Relaxed surfaces of InAg5Sn (P21/m)

Miller indices refer to the conventional cell with roughly a = 5.2 Å, b = 4.8 Å, c = 10.9 Å, beta = 103.9°. A slab's termination, or an adsorbate's site, needn't be the most stable one. Unless it was free, the lattice is the bulk crystal's, which may come from another functional.

A (010) slab (20 Ag, 4 In and 4 Sn atoms), relaxed in RPBE:
28
Lattice="5.3413 0 0 -2.6777 10.767 0 0 0 21.8491" pbc="T T F"
In 4.877 0.823 6.937
Ag 2.187 2.284 7.234
Ag 2.208 5.4 7.237
Sn -0.437 6.944 7.171
Ag 2.229 8.455 7.189
Ag -0.399 10.027 7.195
Ag -0.4 3.856 7.262
Sn 3.072 3.809 9.617
In -2.192 9.97 9.613
Ag 3.132 0.748 9.717
Ag 0.431 2.276 9.736
Ag 0.451 5.452 9.726
Ag 3.151 6.913 9.707
Ag 0.471 8.434 9.674
Ag -0.487 3.854 12.142
Ag 2.213 5.315 12.123
Ag 2.233 8.491 12.113
Ag -0.468 10.019 12.132
In 4.856 0.797 12.236
Ag 2.193 2.333 12.175
Sn -0.409 6.958 12.232
Ag 0.455 5.367 14.612
Ag 3.064 6.911 14.587
Ag 0.477 8.483 14.615
Ag 3.063 0.74 14.654
Ag 0.435 2.312 14.66
Sn 3.101 3.823 14.678
In -2.214 9.944 14.912

A (010) slab with H added as an adsorbate (40 Ag, 1 H, 8 In and 8 Sn atoms), relaxed in RPBE with the first 28 atoms held:
57
Lattice="10.6826 0 0 -2.6777 10.767 0 0 0 21.8491" pbc="T T F"
In 4.877 0.823 5.687
In 10.219 0.823 5.687
Sn -0.437 6.944 5.921
Sn 4.904 6.944 5.921
Ag 2.229 8.455 5.939
Ag 7.57 8.455 5.939
Ag -0.399 10.027 5.945
Ag 4.942 10.027 5.945
Ag 2.187 2.284 5.984
Ag 7.528 2.284 5.984
Ag -0.4 3.856 6.012
Ag 4.941 3.856 6.012
Ag 2.208 5.4 5.987
Ag 7.55 5.4 5.987
Sn 3.072 3.809 8.367
Sn 8.414 3.809 8.367
Ag 0.471 8.434 8.424
Ag 5.812 8.434 8.424
In -2.192 9.97 8.363
In 3.149 9.97 8.363
Ag 3.132 0.748 8.467
Ag 8.473 0.748 8.467
Ag 0.431 2.276 8.486
Ag 5.772 2.276 8.486
Ag 0.451 5.452 8.476
Ag 5.792 5.452 8.476
Ag 3.151 6.913 8.457
Ag 8.492 6.913 8.457
Ag 2.187 2.315 10.906
Ag 7.55 2.352 10.922
Ag -0.479 3.884 10.928
Ag 4.856 3.861 10.867
Ag 2.196 5.315 10.899
Ag 7.518 5.333 10.88
Sn -0.45 6.952 10.937
Ag 2.205 8.496 10.865
Ag 7.523 8.487 10.863
Ag -0.459 9.984 10.915
Ag 4.873 10.053 10.876
In 4.845 0.815 10.976
In 10.206 0.799 10.975
Sn 4.832 6.987 11.027
Ag 8.317 6.917 13.305
Ag 3.088 0.689 13.409
Ag 8.465 0.772 13.409
Ag 0.466 2.336 13.418
Ag 5.824 2.339 13.408
Sn 3.144 3.731 13.399
Sn 8.454 3.839 13.448
Ag 5.746 5.37 13.37
Ag 3.033 6.917 13.427
Ag 0.442 8.489 13.443
Ag 5.783 8.507 13.387
Ag 0.415 5.359 13.46
In 3.17 10.005 13.636
In -2.223 9.949 13.666
H 1.257 6.928 14.23

A (010) slab with H added as an adsorbate (40 Ag, 1 H, 8 In and 8 Sn atoms), relaxed in RPBE with the first 28 atoms held:
57
Lattice="10.6826 0 0 -2.6777 10.767 0 0 0 21.8491" pbc="T T F"
In 4.877 0.823 5.687
In 10.219 0.823 5.687
Sn -0.437 6.944 5.921
Sn 4.904 6.944 5.921
Ag 2.229 8.455 5.939
Ag 7.57 8.455 5.939
Ag -0.399 10.027 5.945
Ag 4.942 10.027 5.945
Ag 2.187 2.284 5.984
Ag 7.528 2.284 5.984
Ag -0.4 3.856 6.012
Ag 4.941 3.856 6.012
Ag 2.208 5.4 5.987
Ag 7.55 5.4 5.987
Sn 3.072 3.809 8.367
Sn 8.414 3.809 8.367
Ag 0.471 8.434 8.424
Ag 5.812 8.434 8.424
In -2.192 9.97 8.363
In 3.149 9.97 8.363
Ag 3.132 0.748 8.467
Ag 8.473 0.748 8.467
Ag 0.431 2.276 8.486
Ag 5.772 2.276 8.486
Ag 0.451 5.452 8.476
Ag 5.792 5.452 8.476
Ag 3.151 6.913 8.457
Ag 8.492 6.913 8.457
Ag 2.178 2.335 10.914
Ag 7.506 2.356 10.903
Ag -0.499 3.891 10.931
Ag 4.841 3.878 10.886
Ag 2.179 5.329 10.921
Ag 7.566 5.36 10.913
Sn -0.428 6.973 10.854
Ag 2.198 8.476 10.892
Ag 7.58 8.487 10.903
Ag -0.474 10.011 10.917
Ag 4.855 10.021 10.874
In 4.837 0.798 10.973
In 10.166 0.819 10.963
Sn 4.909 6.976 10.962
Ag 3.134 6.909 13.347
Ag 3.042 0.733 13.4
Ag 8.356 0.735 13.383
Ag 5.752 2.31 13.402
Ag 0.413 2.373 13.405
Sn 3.107 3.818 13.425
Sn 8.407 3.774 13.426
Ag 0.461 5.381 13.45
Ag 5.832 5.374 13.363
Ag 8.421 6.937 13.418
Ag 0.489 8.481 13.427
Ag 5.836 8.488 13.372
In -2.252 10.028 13.631
In 3.114 9.928 13.654
H -0.449 6.953 14.156

A (010) slab with CO added as an adsorbate (40 Ag, 1 C, 8 In, 1 O and 8 Sn atoms), relaxed in RPBE with the first 28 atoms held:
58
Lattice="10.6826 0 0 -2.6777 10.767 0 0 0 21.8491" pbc="T T F"
In 4.877 0.823 5.687
In 10.219 0.823 5.687
Sn -0.437 6.944 5.921
Sn 4.904 6.944 5.921
Ag 2.229 8.455 5.939
Ag 7.57 8.455 5.939
Ag -0.399 10.027 5.945
Ag 4.942 10.027 5.945
Ag 2.187 2.284 5.984
Ag 7.528 2.284 5.984
Ag -0.4 3.856 6.012
Ag 4.941 3.856 6.012
Ag 2.208 5.4 5.987
Ag 7.55 5.4 5.987
Sn 3.072 3.809 8.367
Sn 8.414 3.809 8.367
Ag 0.471 8.434 8.424
Ag 5.812 8.434 8.424
In -2.192 9.97 8.363
In 3.149 9.97 8.363
Ag 3.132 0.748 8.467
Ag 8.473 0.748 8.467
Ag 0.431 2.276 8.486
Ag 5.772 2.276 8.486
Ag 0.451 5.452 8.476
Ag 5.792 5.452 8.476
Ag 3.151 6.913 8.457
Ag 8.492 6.913 8.457
Ag 2.184 2.33 10.906
Ag 7.521 2.333 10.91
Ag -0.483 3.883 10.948
Ag 4.838 3.852 10.869
Ag 7.537 5.316 10.86
Ag 2.214 8.483 10.851
Ag 7.557 8.494 10.852
Ag -0.484 10.024 10.867
Ag 4.862 10.029 10.875
In 4.834 0.788 10.98
In 10.179 0.799 10.966
Ag 2.168 5.317 10.96
Sn -0.422 6.939 11.032
Sn 4.918 6.964 10.966
Ag 3.099 6.947 13.312
Ag 8.332 6.919 13.309
Ag 0.491 8.539 13.341
Ag 3.059 0.733 13.409
Ag 8.417 0.725 13.404
Ag 0.439 2.301 13.378
Ag 5.787 2.288 13.411
Sn 3.154 3.767 13.406
Sn 8.406 3.791 13.4
Ag 5.776 5.348 13.351
Ag 5.802 8.49 13.367
Ag 0.426 5.426 13.523
In -2.219 9.938 13.639
In 3.139 9.959 13.666
C 0.434 5.547 15.744
O 0.403 5.708 16.878

A (10-4) slab (40 Ag, 8 In and 8 Sn atoms), relaxed in RPBE:
56
Lattice="4.9661 0 0 0 21.5674 0 0 0 23.3246" pbc="T T F"
In 1.242 12.309 7.341
Sn 1.242 3.065 7.382
Ag 1.242 18.457 7.443
Ag 1.242 6.137 7.481
Ag 1.242 9.26 7.483
Ag 1.242 15.362 7.52
Ag 1.242 21.562 7.459
In 3.725 7.702 7.56
Ag 3.725 4.64 7.901
Ag 3.725 10.752 7.938
Sn 3.725 16.914 7.881
Ag 3.725 1.499 7.97
Ag 3.725 13.835 7.952
Ag 3.725 20.027 8.029
Ag 1.242 1.541 10.036
Ag 1.242 4.615 10.015
Ag 1.242 10.743 10.047
Sn 1.242 20.022 9.958
In 1.242 7.686 10.068
Ag 1.242 13.835 10.06
Ag 1.242 16.912 10.077
In 3.725 3.09 10.541
Ag 3.725 9.191 10.618
Ag 3.725 15.428 10.573
Ag 3.725 0.023 10.692
Ag 3.725 6.141 10.671
Sn 3.725 12.267 10.653
Ag 3.725 18.398 10.667
Ag 1.242 6.087 12.633
Ag 1.242 9.28 12.657
Sn 1.242 15.411 12.672
Ag 1.242 18.486 12.707
Ag 1.242 21.537 12.653
In 1.242 3.02 12.784
Ag 1.242 12.25 12.751
Ag 3.725 10.765 13.248
Ag 3.725 1.494 13.309
Ag 3.725 4.569 13.289
Ag 3.725 13.842 13.265
Ag 3.725 16.934 13.277
In 3.725 19.992 13.257
Sn 3.725 7.656 13.367
Ag 1.242 7.65 15.296
Ag 1.242 1.47 15.424
Ag 1.242 4.611 15.354
Sn 1.242 10.763 15.444
Ag 1.242 13.843 15.373
Ag 1.242 16.925 15.387
Ag 3.725 12.315 15.805
Ag 3.725 18.418 15.841
In 1.242 19.975 15.764
Ag 3.725 21.54 15.843
Sn 3.725 3.045 15.942
Ag 3.725 6.115 15.866
Ag 3.725 9.22 15.881
In 3.725 15.368 15.983

A (10-4) slab with H added as an adsorbate (80 Ag, 1 H, 16 In and 16 Sn atoms), relaxed in RPBE with the first 56 atoms held:
113
Lattice="9.9322 0 0 0 21.5674 0 0 0 23.3246" pbc="T T F"
Sn 1.242 3.065 6.132
Sn 6.208 3.065 6.132
In 1.242 12.309 6.091
In 6.208 12.309 6.091
Ag 1.242 6.137 6.231
Ag 6.208 6.137 6.231
Ag 1.242 9.26 6.233
Ag 6.208 9.26 6.233
Ag 1.242 18.457 6.193
Ag 6.208 18.457 6.193
Ag 1.242 21.562 6.209
Ag 6.208 21.562 6.209
In 3.725 7.702 6.31
In 8.691 7.702 6.31
Ag 1.242 15.362 6.27
Ag 6.208 15.362 6.27
Sn 3.725 16.914 6.631
Sn 8.691 16.914 6.631
Ag 3.725 1.499 6.72
Ag 8.691 1.499 6.72
Ag 3.725 4.64 6.651
Ag 8.691 4.64 6.651
Ag 3.725 10.752 6.688
Ag 8.691 10.752 6.688
Ag 3.725 13.835 6.702
Ag 8.691 13.835 6.702
Ag 3.725 20.027 6.779
Ag 8.691 20.027 6.779
Sn 1.242 20.022 8.708
Sn 6.208 20.022 8.708
Ag 1.242 1.541 8.786
Ag 6.208 1.541 8.786
Ag 1.242 4.615 8.765
Ag 6.208 4.615 8.765
In 1.242 7.686 8.818
In 6.208 7.686 8.818
Ag 1.242 10.743 8.797
Ag 6.208 10.743 8.797
Ag 1.242 13.835 8.81
Ag 6.208 13.835 8.81
Ag 1.242 16.912 8.827
Ag 6.208 16.912 8.827
In 3.725 3.09 9.291
In 8.691 3.09 9.291
Ag 3.725 15.428 9.323
Ag 8.691 15.428 9.323
Ag 3.725 0.023 9.442
Ag 8.691 0.023 9.442
Ag 3.725 6.141 9.421
Ag 8.691 6.141 9.421
Ag 3.725 9.191 9.368
Ag 8.691 9.191 9.368
Sn 3.725 12.267 9.403
Sn 8.691 12.267 9.403
Ag 3.725 18.398 9.417
Ag 8.691 18.398 9.417
Ag 1.242 0.008 11.431
Ag 1.242 6.128 11.402
Ag 6.208 6.105 11.394
Ag 6.208 9.276 11.445
Sn 1.242 15.412 11.43
Sn 6.208 15.418 11.428
Ag 6.208 21.545 11.395
Ag 1.242 9.255 11.477
Ag 1.242 12.227 11.527
Ag 6.208 12.261 11.508
Ag 1.242 18.487 11.476
Ag 6.208 18.48 11.466
In 1.242 3.075 11.602
In 6.208 3.058 11.568
Ag 3.729 10.778 11.985
Ag 8.686 10.778 11.985
Ag 3.717 13.845 12.033
Ag 8.698 13.845 12.033
Ag 3.723 16.931 12.035
Ag 8.692 16.931 12.035
In 3.719 19.999 12.021
In 8.696 19.999 12.021
Ag 3.732 1.515 12.051
Ag 8.683 1.515 12.051
Ag 3.717 4.597 12.093
Ag 8.698 4.597 12.093
Sn 3.732 7.65 12.165
Sn 8.683 7.65 12.165
Ag 6.208 7.647 14.116
Ag 1.242 13.858 14.131
Ag 6.208 13.873 14.141
Ag 6.208 16.933 14.146
Ag 1.242 1.511 14.227
Ag 6.208 1.464 14.184
Ag 6.208 4.656 14.19
Ag 1.242 7.752 14.246
Sn 1.242 10.771 14.217
Sn 6.208 10.827 14.2
Ag 1.242 16.926 14.15
Ag 1.242 4.567 14.276
In 1.242 20.003 14.521
In 6.208 19.99 14.504
Ag 3.772 9.278 14.649
Ag 8.643 9.278 14.649
Ag 3.716 12.343 14.571
Ag 8.699 12.343 14.571
Ag 3.723 18.424 14.611
Ag 8.693 18.424 14.611
Ag 3.725 21.552 14.602
Ag 8.69 21.552 14.602
Sn 3.76 3.043 14.728
Sn 8.655 3.043 14.728
Ag 3.701 6.14 14.706
Ag 8.715 6.14 14.706
In 3.724 15.388 14.79
In 8.692 15.388 14.79
H 1.242 6.168 15.223

A (10-4) slab with H added as an adsorbate (80 Ag, 1 H, 16 In and 16 Sn atoms), relaxed in RPBE with the first 56 atoms held:
113
Lattice="9.9322 0 0 0 21.5674 0 0 0 23.3246" pbc="T T F"
Sn 1.242 3.065 6.132
Sn 6.208 3.065 6.132
In 1.242 12.309 6.091
In 6.208 12.309 6.091
Ag 1.242 6.137 6.231
Ag 6.208 6.137 6.231
Ag 1.242 9.26 6.233
Ag 6.208 9.26 6.233
Ag 1.242 18.457 6.193
Ag 6.208 18.457 6.193
Ag 1.242 21.562 6.209
Ag 6.208 21.562 6.209
In 3.725 7.702 6.31
In 8.691 7.702 6.31
Ag 1.242 15.362 6.27
Ag 6.208 15.362 6.27
Sn 3.725 16.914 6.631
Sn 8.691 16.914 6.631
Ag 3.725 1.499 6.72
Ag 8.691 1.499 6.72
Ag 3.725 4.64 6.651
Ag 8.691 4.64 6.651
Ag 3.725 10.752 6.688
Ag 8.691 10.752 6.688
Ag 3.725 13.835 6.702
Ag 8.691 13.835 6.702
Ag 3.725 20.027 6.779
Ag 8.691 20.027 6.779
Sn 1.242 20.022 8.708
Sn 6.208 20.022 8.708
Ag 1.242 1.541 8.786
Ag 6.208 1.541 8.786
Ag 1.242 4.615 8.765
Ag 6.208 4.615 8.765
In 1.242 7.686 8.818
In 6.208 7.686 8.818
Ag 1.242 10.743 8.797
Ag 6.208 10.743 8.797
Ag 1.242 13.835 8.81
Ag 6.208 13.835 8.81
Ag 1.242 16.912 8.827
Ag 6.208 16.912 8.827
In 3.725 3.09 9.291
In 8.691 3.09 9.291
Ag 3.725 15.428 9.323
Ag 8.691 15.428 9.323
Ag 3.725 0.023 9.442
Ag 8.691 0.023 9.442
Ag 3.725 6.141 9.421
Ag 8.691 6.141 9.421
Ag 3.725 9.191 9.368
Ag 8.691 9.191 9.368
Sn 3.725 12.267 9.403
Sn 8.691 12.267 9.403
Ag 3.725 18.398 9.417
Ag 8.691 18.398 9.417
Ag 1.267 6.115 11.434
Ag 6.25 6.072 11.391
Ag 6.267 9.297 11.409
Sn 1.239 15.412 11.431
Sn 6.199 15.394 11.431
Ag 1.232 21.541 11.411
Ag 6.194 21.544 11.411
In 1.256 3.025 11.538
Ag 1.275 9.253 11.488
Ag 1.276 12.235 11.491
Ag 6.216 12.252 11.538
Ag 1.226 18.48 11.48
Ag 6.19 18.481 11.466
In 6.204 3.026 11.564
Ag 8.706 4.556 12.047
Sn 3.801 7.662 12.01
Ag 3.755 10.737 12.029
Ag 8.721 10.784 11.976
Ag 8.7 13.836 12.02
Ag 3.711 16.921 12.034
Ag 8.671 16.922 12.025
In 3.705 19.997 12.029
In 8.672 19.996 12.022
Ag 3.718 1.512 12.081
Ag 8.684 1.509 12.069
Ag 3.722 4.604 12.105
Ag 3.718 13.824 12.051
Sn 8.726 7.642 12.171
Ag 6.121 7.637 14.029
Ag 1.122 4.552 14.134
Ag 6.068 13.843 14.148
Ag 1.121 13.851 14.126
Ag 6.1 16.92 14.138
Ag 1.14 1.462 14.181
Ag 6.101 1.472 14.194
Ag 6.071 4.617 14.16
Ag 1.083 7.614 14.157
Sn 6.065 10.735 14.213
Sn 1.1 10.829 14.176
Ag 1.136 16.911 14.159
In 1.148 19.975 14.51
In 6.116 19.974 14.506
Ag 8.546 6.069 14.642
Ag 8.556 9.253 14.627
Ag 3.594 12.297 14.588
Ag 8.531 12.33 14.559
Ag 3.621 18.405 14.61
Ag 8.59 18.406 14.597
Ag 3.625 21.535 14.622
Ag 8.586 21.541 14.614
Sn 3.62 3.046 14.737
Sn 8.561 3.034 14.733
Ag 3.597 6.111 14.675
Ag 3.577 9.2 14.69
In 3.6 15.364 14.79
In 8.565 15.366 14.762
H 2.59 7.595 15.327

A (10-4) slab with CO added as an adsorbate (80 Ag, 1 C, 16 In, 1 O and 16 Sn atoms), relaxed in RPBE with the first 56 atoms held:
114
Lattice="9.9322 0 0 0 21.5674 0 0 0 23.3246" pbc="T T F"
Sn 1.242 3.065 6.132
Sn 6.208 3.065 6.132
In 1.242 12.309 6.091
In 6.208 12.309 6.091
Ag 1.242 6.137 6.231
Ag 6.208 6.137 6.231
Ag 1.242 9.26 6.233
Ag 6.208 9.26 6.233
Ag 1.242 18.457 6.193
Ag 6.208 18.457 6.193
Ag 1.242 21.562 6.209
Ag 6.208 21.562 6.209
In 3.725 7.702 6.31
In 8.691 7.702 6.31
Ag 1.242 15.362 6.27
Ag 6.208 15.362 6.27
Sn 3.725 16.914 6.631
Sn 8.691 16.914 6.631
Ag 3.725 1.499 6.72
Ag 8.691 1.499 6.72
Ag 3.725 4.64 6.651
Ag 8.691 4.64 6.651
Ag 3.725 10.752 6.688
Ag 8.691 10.752 6.688
Ag 3.725 13.835 6.702
Ag 8.691 13.835 6.702
Ag 3.725 20.027 6.779
Ag 8.691 20.027 6.779
Sn 1.242 20.022 8.708
Sn 6.208 20.022 8.708
Ag 1.242 1.541 8.786
Ag 6.208 1.541 8.786
Ag 1.242 4.615 8.765
Ag 6.208 4.615 8.765
In 1.242 7.686 8.818
In 6.208 7.686 8.818
Ag 1.242 10.743 8.797
Ag 6.208 10.743 8.797
Ag 1.242 13.835 8.81
Ag 6.208 13.835 8.81
Ag 1.242 16.912 8.827
Ag 6.208 16.912 8.827
In 3.725 3.09 9.291
In 8.691 3.09 9.291
Ag 3.725 15.428 9.323
Ag 8.691 15.428 9.323
Ag 3.725 0.023 9.442
Ag 8.691 0.023 9.442
Ag 3.725 6.141 9.421
Ag 8.691 6.141 9.421
Ag 3.725 9.191 9.368
Ag 8.691 9.191 9.368
Sn 3.725 12.267 9.403
Sn 8.691 12.267 9.403
Ag 3.725 18.398 9.417
Ag 8.691 18.398 9.417
Ag 1.251 6.091 11.388
Ag 6.198 6.091 11.388
Ag 1.251 9.275 11.41
Ag 6.198 9.275 11.41
Sn 1.237 15.405 11.428
Sn 6.212 15.405 11.428
Ag 1.239 21.545 11.407
Ag 6.21 21.545 11.407
In 1.263 3.037 11.541
In 6.186 3.037 11.541
Ag 1.238 12.247 11.507
Ag 6.211 12.247 11.507
Ag 1.241 18.483 11.468
Ag 6.208 18.483 11.468
Ag 8.691 4.567 12.03
Ag 3.725 10.772 11.982
Ag 8.691 10.758 11.994
Ag 3.725 13.841 12.034
Ag 8.691 13.832 12.04
Ag 3.725 16.924 12.031
Ag 8.691 16.927 12.029
In 3.725 19.992 12.018
In 8.691 19.998 12.025
Ag 3.725 1.512 12.059
Ag 8.691 1.52 12.071
Sn 8.691 7.651 12.12
Ag 3.725 4.625 12.244
Sn 3.725 7.606 12.213
Ag 1.227 7.658 14.038
Ag 6.222 7.658 14.038
Ag 1.258 4.617 14.125
Ag 6.191 4.617 14.125
Ag 1.239 13.85 14.126
Ag 6.211 13.85 14.126
Ag 1.242 16.916 14.14
Ag 6.207 16.916 14.14
Ag 1.231 1.473 14.175
Ag 6.218 1.473 14.175
Sn 1.232 10.776 14.185
Sn 6.217 10.776 14.185
In 1.24 19.975 14.501
In 6.21 19.975 14.501
Ag 8.691 6.107 14.619
Ag 8.691 9.222 14.645
Ag 3.725 9.292 14.617
Ag 3.725 12.331 14.571
Ag 8.691 12.321 14.581
Ag 3.725 18.411 14.602
Ag 8.691 18.404 14.604
Ag 3.725 21.53 14.604
Ag 8.691 21.542 14.615
Sn 3.725 2.982 14.732
Sn 8.691 3.067 14.711
In 3.725 15.37 14.777
In 8.691 15.371 14.779
Ag 3.725 6.206 14.86
C 3.725 6.285 17.042
O 3.725 6.428 18.178
